Relaxed crystal structures

Sr6Cu7Mn4O10S6 (Cmm2), relaxed in r2SCAN:
{"group": "Cmm2", "cell": {"a": 7.661, "b": 7.626, "c": 16.364}, "sites": [["Sr", "4e", 0, 0.2502, 0], ["Sr", "4e", 0, 0.2501, 0.2346], ["Sr", "4e", 0, 0.2501, 0.7629], ["Mn", "4d", 0.25, 0, 0.1191], ["Mn", "4d", 0.2499, 0, 0.8774], ["O", "4d", 0.2492, 0, -0.0023], ["O", "2a", 0, 0, 0.1321], ["O", "2b", 0, 0.5, 0.131], ["O", "4c", 0.25, 0.25, 0.1326], ["O", "2a", 0, 0, 0.8625], ["O", "2b", 0, 0.5, 0.8629], ["O", "4c", 0.25, 0.25, 0.8622], ["S", "4d", 0.2495, 0, 0.3263], ["S", "4d", 0.25, 0, 0.6673], ["S", "4e", 0, 0.2473, 0.4947], ["Cu", "2b", 0, 0.5, 0.4058], ["Cu", "4c", 0.25, 0.25, 0.407], ["Cu", "2a", 0, 0, 0.5794], ["Cu", "2b", 0, 0.5, 0.5759], ["Cu", "4c", 0.25, 0.25, 0.5828]]}

Sr3Cu3Mn2O4S3 (Pmm2), relaxed in r2SCAN:
{"group": "Pmm2", "cell": {"a": 4.056, "b": 3.959, "c": 14.349}, "sites": [["Sr", "1d", 0.5, 0.5, 0], ["Sr", "1d", 0.5, 0.5, 0.2403], ["Sr", "1d", 0.5, 0.5, 0.7599], ["Mn", "1a", 0, 0, 0.128], ["Mn", "1a", 0, 0, 0.8703], ["O", "1b", 0, 0.5, 0.1149], ["O", "1c", 0.5, 0, 0.1153], ["O", "1b", 0, 0.5, 0.8785], ["O", "1c", 0.5, 0, 0.8785], ["S", "1a", 0, 0, 0.311], ["S", "1a", 0, 0, 0.6795], ["S", "1d", 0.5, 0.5, 0.4892], ["Cu", "1b", 0, 0.5, 0.4045], ["Cu", "1b", 0, 0.5, 0.5797], ["Cu", "1c", 0.5, 0, 0.5607]]}

Sr3Cu3Mn2O4Se3 (Pm), relaxed in r2SCAN:
{"group": "Pm", "cell": {"a": 4.123, "b": 4.012, "c": 14.953, "beta": 89.98}, "sites": [["Sr", "1b", 0.5, 0.5, 0], ["Sr", "1b", 0.5001, 0.5, 0.2281], ["Sr", "1b", 0.505, 0.5, 0.7719], ["Mn", "1a", 0.0005, 0, 0.1207], ["Mn", "1a", -0.0002, 0, 0.8786], ["O", "1b", 0.0004, 0.5, 0.1104], ["O", "1a", 0.5005, 0, 0.1094], ["O", "1b", 0.0006, 0.5, 0.8847], ["O", "1a", 0.4997, 0, 0.8839], ["Se", "1a", 0.0008, 0, 0.3061], ["Se", "1a", 0.0087, 0, 0.6864], ["Se", "1b", 0.4945, 0.5, 0.4873], ["Cu", "1b", -0.0044, 0.5, 0.3996], ["Cu", "1b", 0.0167, 0.5, 0.5837], ["Cu", "1a", 0.6338, 0, 0.5603]]}

Sr3Cu4Tc2O5S4 (C2/m), relaxed in r2SCAN:
{"group": "C2/m", "cell": {"a": 33.949, "b": 4.075, "c": 4.008, "beta": 93.44}, "sites": [["Sr", "2a", 0, 0, 0], ["Sr", "4i", 0.1126, 0, 0.0651], ["Cu", "4i", 0.2348, 0, 0.6406], ["Cu", "4i", 0.3103, 0, 0.6923], ["Tc", "4i", 0.4406, 0, 0.4708], ["O", "2d", 0, 0.5, 0.5], ["O", "4i", 0.0571, 0, 0.5286], ["O", "4i", 0.4417, 0, 0.9704], ["S", "4i", 0.2067, 0, 0.1327], ["S", "4i", 0.3683, 0, 0.4198]]}

Sr7Cu6Ti6O17S6 (Immm), relaxed in r2SCAN+U:
{"group": "Immm", "cell": {"a": 3.91, "b": 3.95, "c": 74.941}, "sites": [["Sr", "2c", 0.5, 0.5, 0], ["Sr", "4i", 0, 0, 0.4481], ["Sr", "4i", 0, 0, 0.3962], ["Sr", "4i", 0, 0, 0.3449], ["Ti", "4i", 0, 0, 0.0259], ["Ti", "4i", 0, 0, 0.0778], ["Ti", "4i", 0, 0, 0.1298], ["O", "2a", 0, 0, 0], ["O", "4i", 0, 0, 0.0523], ["O", "4i", 0, 0, 0.1046], ["O", "4j", 0.5, 0, 0.0262], ["O", "4j", 0.5, 0, 0.4739], ["O", "4j", 0.5, 0, 0.0785], ["O", "4j", 0.5, 0, 0.4216], ["O", "4j", 0.5, 0, 0.131], ["O", "4j", 0.5, 0, 0.3695], ["S", "4i", 0, 0, 0.1659], ["S", "4i", 0, 0, 0.2998], ["S", "4i", 0, 0, 0.2327], ["Cu", "4j", 0.5, 0, 0.1869], ["Cu", "4j", 0.5, 0, 0.2852], ["Cu", "4j", 0.5, 0, 0.2482]]}

Sr3Cu3Mn2O4S3 (P2), relaxed in r2SCAN:
{"group": "P2", "cell": {"a": 5.675, "b": 5.682, "c": 14.518, "beta": 89.35}, "sites": [["Sr", "1a", 0, 0, 0], ["Sr", "1c", 0.5, 0.4981, 0], ["Sr", "2e", 0.0011, 0.0079, 0.2362], ["Sr", "2e", 0.49, 0.4948, 0.2404], ["Mn", "2e", -0.0057, 0.5017, 0.1262], ["Mn", "2e", 0.4982, -0.0034, 0.1266], ["O", "2e", 0.2468, 0.2506, 0.1181], ["O", "2e", 0.7474, 0.2492, 0.1164], ["O", "2e", 0.2457, 0.749, 0.1165], ["O", "2e", 0.7474, 0.7489, 0.1142], ["S", "2e", -0.014, 0.5103, 0.3099], ["S", "2e", 0.5002, -0.0062, 0.3082], ["S", "1b", 0, 0.0046, 0.5], ["S", "1d", 0.5, 0.5012, 0.5], ["Cu", "2e", 0.1702, 0.3302, 0.5615], ["Cu", "2e", 0.2341, 0.7758, 0.5976], ["Cu", "2e", 0.6846, 0.8114, 0.5698]]}

Sr3Cu3Mn2O4S3 (P2), relaxed in r2SCAN+U:
{"group": "P2", "cell": {"a": 5.699, "b": 5.708, "c": 14.527, "beta": 89.35}, "sites": [["Sr", "1a", 0, 0, 0], ["Sr", "1c", 0.5, 0.4985, 0], ["Sr", "2e", 0.001, 0.0084, 0.2365], ["Sr", "2e", 0.4901, 0.4952, 0.2406], ["Mn", "2e", -0.0054, 0.5018, 0.1255], ["Mn", "2e", 0.4985, -0.0036, 0.1298], ["O", "2e", 0.2415, 0.2562, 0.1181], ["O", "2e", 0.7526, 0.255, 0.116], ["O", "2e", 0.2401, 0.7443, 0.1164], ["O", "2e", 0.7525, 0.744, 0.1136], ["S", "2e", -0.0141, 0.511, 0.3114], ["S", "2e", 0.5001, -0.0057, 0.3088], ["S", "1b", 0, 0.0048, 0.5], ["S", "1d", 0.5, 0.5024, 0.5], ["Cu", "2e", 0.1701, 0.3306, 0.5605], ["Cu", "2e", 0.2338, 0.7748, 0.5971], ["Cu", "2e", 0.6843, 0.8118, 0.5697]]}

Ba3Sr3Cu6Mn4O8S6 (P1), relaxed in r2SCAN+U:
{"group": "P1", "cell": {"a": 5.784, "b": 5.798, "c": 14.777, "alpha": 89.89, "beta": 89.23, "gamma": 89.9}, "sites": [["Sr", "1a", 0, 0, 0], ["Sr", "1a", 0.5001, 0.4981, 0.0019], ["Sr", "1a", 0.0002, 0.0062, 0.2302], ["Ba", "1a", 0.4873, 0.4927, 0.2449], ["Ba", "1a", 0.9998, 0.0102, 0.7588], ["Ba", "1a", 0.5135, 0.4935, 0.7562], ["Mn", "1a", 0.9937, 0.5012, 0.1236], ["Mn", "1a", 0.4982, 0.9956, 0.1261], ["Mn", "1a", 0.0062, 0.5022, 0.881], ["Mn", "1a", 0.5021, 0.9965, 0.8779], ["O", "1a", 0.2405, 0.2495, 0.1156], ["O", "1a", 0.7524, 0.2486, 0.1144], ["O", "1a", 0.2397, 0.7491, 0.1146], ["O", "1a", 0.7519, 0.7485, 0.1122], ["O", "1a", 0.7567, 0.2541, 0.8883], ["O", "1a", 0.251, 0.2529, 0.8888], ["O", "1a", 0.7574, 0.7464, 0.8884], ["O", "1a", 0.2508, 0.7462, 0.8899], ["S", "1a", 0.9846, 0.5143, 0.3138], ["S", "1a", 0.5057, 0.9935, 0.3099], ["S", "1a", 0.0191, 0.5142, 0.6774], ["S", "1a", 0.4996, 0.9912, 0.6816], ["S", "1a", 0.0039, 0.0093, 0.4975], ["S", "1a", 0.5024, 0.5119, 0.494], ["Cu", "1a", 0.1778, 0.3332, 0.5534], ["Cu", "1a", 0.8325, 0.3333, 0.4387], ["Cu", "1a", 0.2399, 0.7687, 0.5902], ["Cu", "1a", 0.7802, 0.7848, 0.4007], ["Cu", "1a", 0.6855, 0.8164, 0.5632], ["Cu", "1a", 0.3215, 0.8274, 0.4293]]}

Sr9Cu6Hf7O20S6 (P2/m), relaxed in r2SCAN+U:
{"group": "P2/m", "cell": {"a": 4.15, "b": 4.085, "c": 43.786, "beta": 88.35}, "sites": [["Hf", "1a", 0, 0, 0], ["Hf", "2m", -0.03, 0, 0.0941], ["Hf", "2m", -0.0591, 0, 0.1881], ["Hf", "2m", -0.087, 0, 0.2819], ["Sr", "2n", 0.4776, 0.5, 0.0471], ["Sr", "2n", 0.4407, 0.5, 0.1412], ["Sr", "2n", 0.4173, 0.5, 0.2354], ["Sr", "2n", 0.3984, 0.5, 0.3284], ["Sr", "1h", 0.5, 0.5, 0.5], ["O", "1b", 0, 0.5, 0], ["O", "1d", 0.5, 0, 0], ["O", "2m", -0.0098, 0, 0.0471], ["O", "2m", -0.0339, 0, 0.1412], ["O", "2m", -0.0656, 0, 0.2353], ["O", "2m", 0.4746, 0, 0.0941], ["O", "2n", -0.0166, 0.5, 0.0941], ["O", "2m", 0.446, 0, 0.1881], ["O", "2n", -0.0446, 0.5, 0.1882], ["O", "2m", 0.4158, 0, 0.2808], ["O", "2n", -0.0809, 0.5, 0.2815], ["S", "2m", -0.1041, 0, 0.3417], ["S", "2n", 0.379, 0.5, 0.4008], ["S", "2m", -0.1246, 0, 0.4624], ["Cu", "2n", -0.1168, 0.5, 0.3843], ["Cu", "2n", 0.0098, 0.5, 0.442], ["Cu", "2m", 0.555, 0, 0.4212]]}
